Relaxed structures: Pm-3n Nb3Ge(110) on Pm-3m Sr3SnO(110)

1 cell of Nb3Ge(110) on 1 of Sr3SnO(110), with [001] along [001]; the film is strained by −0.1% and −0.1% in the plane and +0.1% along its normal. The learned potential PET-MAD placed the film on the substrate, for up to three pairs of terminations. DFT then relaxed up to 6 Å on each side of the interface, with the rest of the substrate held and the rest of the film rigid, and the same atoms of each slab alone.

The interface (8 Ge, 24 Nb, 4 O, 4 Sn and 12 Sr atoms), relaxed in r2SCAN+rVV10:
52
Lattice="5.1311 0 0 0 7.2564 0 0 0 43.2" pbc="T T F"
Sr 2.563 2.227 7.402
Sr 5.129 7.122 8.742
O 2.562 0.232 8.819
Sn 5.13 3.518 8.938
Sr 2.566 5.327 10.418
Sr 2.565 1.677 10.815
O 2.563 3.621 12.469
Sr 5.13 3.67 12.473
Sn 5.13 7.2 12.454
Sr 2.566 1.814 14.269
Sr 2.566 5.442 14.269
O 2.563 0.024 16.066
Sn 5.128 3.639 16.127
Sr 5.129 7.161 16.067
Sr 2.562 1.868 17.664
Sr 2.559 5.474 18.167
Sn 5.124 0.041 19.443
Sr 5.123 3.846 20.298
O 2.558 3.908 20.365
Sr 2.557 1.284 20.932
Nb 2.554 4.564 22.341
Nb 5.117 7.035 22.517
Nb 1.249 2.282 23.655
Nb 3.831 2.276 23.66
Nb 5.108 5.012 24.019
Nb 2.541 6.777 24.085
Ge 5.108 0.372 25.248
Ge 2.543 4.179 25.227
Nb 2.542 1.365 26.103
Nb 5.109 3.226 26.093
Nb 1.256 5.909 26.995
Nb 3.826 5.909 26.994
Nb 5.107 1.371 27.896
Nb 2.541 3.184 27.899
Ge 2.541 0.464 28.807
Ge 5.107 4.091 28.807
Nb 2.542 4.998 29.716
Nb 5.106 6.815 29.715
Nb 1.259 2.277 30.624
Nb 3.823 2.278 30.625
Nb 5.107 5.011 31.552
Nb 2.54 6.808 31.552
Ge 5.106 0.448 32.424
Ge 2.54 4.114 32.426
Nb 2.541 1.475 33.328
Nb 5.107 3.09 33.326
Nb 1.26 5.91 34.258
Nb 3.827 5.913 34.257
Nb 5.112 1.26 35.213
Nb 2.537 3.316 35.215
Ge 2.546 0.534 35.825
Ge 5.105 4.036 35.823

The slab of Pm-3m Sr3SnO(110) alone (4 O, 4 Sn and 12 Sr atoms), relaxed in r2SCAN+rVV10:
20
Lattice="5.1311 0 0 0 7.2564 0 0 0 26.88" pbc="T T F"
Sr 2.563 2.227 6.571
Sr 5.129 7.122 7.912
O 2.562 0.232 7.989
Sn 5.13 3.518 8.108
Sr 2.566 5.327 9.588
Sr 2.565 1.677 9.984
O 2.563 3.621 11.638
Sr 5.13 3.67 11.643
Sn 5.13 7.2 11.623
Sr 2.566 1.814 13.438
Sr 2.566 5.442 13.438
Sr 0 0.026 15.24
O 2.565 7.253 15.234
Sn 0 3.55 15.263
Sr 2.565 5.303 16.896
Sr 2.565 1.707 17.269
Sn 0 7.133 18.764
Sr 5.13 3.494 18.913
O 2.565 3.864 18.859
Sr 2.565 5.836 20.304

The strained slab of Pm-3n Nb3Ge(110) alone (8 Ge and 24 Nb atoms), relaxed in r2SCAN+rVV10:
32
Lattice="5.1311 0 0 0 7.2564 0 0 0 26.88" pbc="T T F"
Nb 2.534 4.735 6.838
Nb 5.099 7.037 6.837
Nb 1.251 2.259 7.742
Nb 3.816 2.255 7.742
Nb 5.099 5.024 8.345
Nb 2.533 6.747 8.345
Ge 5.098 0.422 9.478
Ge 2.533 4.091 9.479
Nb 2.533 1.348 10.323
Nb 5.098 3.166 10.323
Nb 1.25 5.884 11.229
Nb 3.816 5.886 11.229
Nb 5.099 1.35 12.122
Nb 2.533 3.163 12.126
Ge 2.533 0.443 13.033
Ge 5.099 4.07 13.033
Nb 2.534 4.977 13.943
Nb 5.098 6.794 13.941
Nb 1.251 2.256 14.851
Nb 3.815 2.257 14.851
Nb 5.099 4.989 15.779
Nb 2.532 6.787 15.779
Ge 5.098 0.427 16.651
Ge 2.532 4.093 16.653
Nb 2.533 1.454 17.555
Nb 5.099 3.069 17.552
Nb 1.252 5.889 18.485
Nb 3.819 5.892 18.484
Nb 5.103 1.239 19.44
Nb 2.529 3.295 19.442
Ge 2.538 0.513 20.052
Ge 5.097 4.015 20.05

The interface (8 Ge, 24 Nb, 4 O, 4 Sn and 12 Sr atoms), relaxed in r2SCAN+rVV10:
52
Lattice="5.1311 0 0 0 7.2564 0 0 0 43.2" pbc="T T F"
Sr 2.563 2.227 7.068
Sr 5.129 7.122 8.409
O 2.562 0.232 8.486
Sn 5.13 3.518 8.605
Sr 2.566 5.327 10.085
Sr 2.565 1.677 10.482
O 2.563 3.621 12.136
Sr 5.13 3.67 12.14
Sn 5.13 7.2 12.121
Sr 2.566 1.814 13.936
Sr 2.566 5.442 13.936
O 2.566 0.007 15.739
Sn 0 3.589 15.711
Sr 0 0.057 15.781
Sr 2.565 5.305 17.371
Sr 2.566 1.695 17.813
O 2.565 3.748 19.129
Sr 0 3.518 19.315
Sn 0.001 7.215 19.478
Sr 2.566 5.519 20.894
Ge 5.117 2.827 22.204
Nb 5.127 0.023 22.698
Nb 2.553 2.158 22.766
Nb 1.26 4.593 23.864
Nb 3.855 4.593 23.869
Nb 2.559 0.112 24.378
Nb 5.125 1.784 24.605
Ge 2.558 2.728 25.538
Ge 5.124 6.432 25.552
Nb 5.124 3.694 26.41
Nb 2.559 5.525 26.412
Nb 1.281 0.959 27.306
Nb 3.836 0.96 27.308
Nb 2.558 3.678 28.23
Nb 5.125 5.491 28.227
Ge 5.124 2.771 29.138
Ge 2.558 6.398 29.138
Nb 5.123 0.047 30.046
Nb 2.559 1.864 30.048
Nb 1.277 4.582 30.932
Nb 3.841 4.58 30.933
Nb 2.557 0.069 31.878
Nb 5.125 1.885 31.9
Ge 2.558 2.761 32.706
Ge 5.123 6.387 32.707
Nb 2.558 5.4 33.626
Nb 5.125 3.747 33.811
Nb 1.283 0.933 34.512
Nb 3.829 0.92 34.509
Nb 2.559 3.616 35.38
Nb 5.123 5.738 35.465
Ge 2.558 6.321 36.132

The strained slab of Pm-3n Nb3Ge(110) alone (8 Ge and 24 Nb atoms), relaxed in r2SCAN+rVV10:
32
Lattice="5.1311 0 0 0 7.2564 0 0 0 28" pbc="T T F"
Ge 5.124 2.867 6.963
Nb 2.558 2.265 7.67
Nb 5.12 0.127 7.771
Nb 1.271 4.686 8.63
Nb 3.845 4.686 8.628
Nb 2.558 0.214 9.32
Nb 5.124 1.887 9.487
Ge 2.558 2.859 10.396
Ge 5.124 6.493 10.424
Nb 5.123 3.787 11.281
Nb 2.559 5.609 11.265
Nb 1.284 1.049 12.187
Nb 3.832 1.049 12.186
Nb 2.558 3.766 13.089
Nb 5.125 5.579 13.085
Ge 5.124 2.858 13.996
Ge 2.558 6.486 13.997
Nb 5.123 0.135 14.905
Nb 2.559 1.952 14.906
Nb 1.276 4.671 15.791
Nb 3.841 4.668 15.792
Nb 2.557 0.157 16.737
Nb 5.124 1.973 16.759
Ge 2.558 2.849 17.564
Ge 5.123 6.475 17.565
Nb 2.558 5.488 18.484
Nb 5.125 3.835 18.669
Nb 1.283 1.021 19.37
Nb 3.829 1.008 19.368
Nb 2.559 3.704 20.238
Nb 5.123 5.826 20.323
Ge 2.558 6.409 20.991

The interface (8 Ge, 24 Nb, 4 O, 4 Sn and 12 Sr atoms), relaxed in r2SCAN+rVV10:
52
Lattice="5.1311 0 0 0 7.2564 0 0 0 43.2" pbc="T T F"
Sr 2.563 2.227 7.161
Sr 5.129 7.122 8.502
O 2.562 0.232 8.579
Sn 5.13 3.518 8.698
Sr 2.566 5.327 10.178
Sr 2.565 1.677 10.575
O 2.563 3.621 12.229
Sr 5.13 3.67 12.233
Sn 5.13 7.2 12.214
Sr 2.566 1.814 14.029
Sr 2.566 5.442 14.029
Sr 0.009 0.007 15.82
Sn 0.009 3.568 15.784
O 2.574 7.229 15.785
Sr 2.586 5.225 17.519
Sr 2.585 1.661 17.845
O 2.599 3.645 19.322
Sn 0.026 7.021 19.269
Sr 0.021 3.261 19.714
Sr 2.591 5.578 20.928
Ge 0.209 4.006 22.842
Ge 2.807 0.679 22.893
Nb 0.24 1.238 23.384
Nb 2.78 3.338 23.519
Nb 1.521 5.949 24.446
Nb 4.088 5.945 24.442
Nb 0.245 3.12 25.346
Nb 2.812 1.515 25.388
Ge 0.243 0.5 26.259
Ge 2.808 4.153 26.285
Nb 0.243 5.071 27.121
Nb 2.807 6.833 27.146
Nb 1.526 2.321 28.064
Nb 4.093 2.319 28.064
Nb 2.81 5.042 28.97
Nb 0.243 6.855 28.974
Ge 2.809 0.506 29.881
Ge 0.244 4.135 29.881
Nb 0.244 1.413 30.791
Nb 2.809 3.229 30.789
Nb 1.526 5.949 31.682
Nb 4.093 5.948 31.682
Nb 2.81 1.4 32.642
Nb 0.243 3.245 32.645
Ge 0.244 0.496 33.411
Ge 2.809 4.147 33.411
Nb 0.244 5.12 34.526
Nb 2.811 6.784 34.528
Nb 1.526 2.332 35.173
Nb 4.085 2.317 35.17
Nb 2.808 4.876 36.088
Nb 0.246 7.03 36.085

The strained slab of Pm-3n Nb3Ge(110) alone (8 Ge and 24 Nb atoms), relaxed in r2SCAN+rVV10:
32
Lattice="5.1311 0 0 0 7.2564 0 0 0 26.88" pbc="T T F"
Ge 2.839 0.624 6.851
Ge 0.273 3.954 6.851
Nb 0.274 1.269 7.453
Nb 2.839 3.309 7.452
Nb 1.557 5.917 8.328
Nb 4.122 5.917 8.328
Nb 2.84 1.494 9.354
Nb 0.274 3.083 9.354
Ge 0.274 0.447 10.239
Ge 2.839 4.13 10.238
Nb 0.274 5.027 11.095
Nb 2.839 6.806 11.095
Nb 1.556 2.289 12.029
Nb 4.122 2.288 12.028
Nb 2.84 5.011 12.935
Nb 0.273 6.824 12.938
Ge 2.839 0.474 13.846
Ge 0.273 4.103 13.846
Nb 0.274 1.381 14.756
Nb 2.838 3.197 14.754
Nb 1.556 5.918 15.647
Nb 4.123 5.916 15.646
Nb 2.84 1.368 16.607
Nb 0.273 3.213 16.61
Ge 0.274 0.465 17.375
Ge 2.839 4.116 17.376
Nb 0.274 5.088 18.49
Nb 2.841 6.753 18.493
Nb 1.556 2.3 19.138
Nb 4.115 2.285 19.135
Nb 0.276 6.998 20.049
Nb 2.838 4.844 20.052
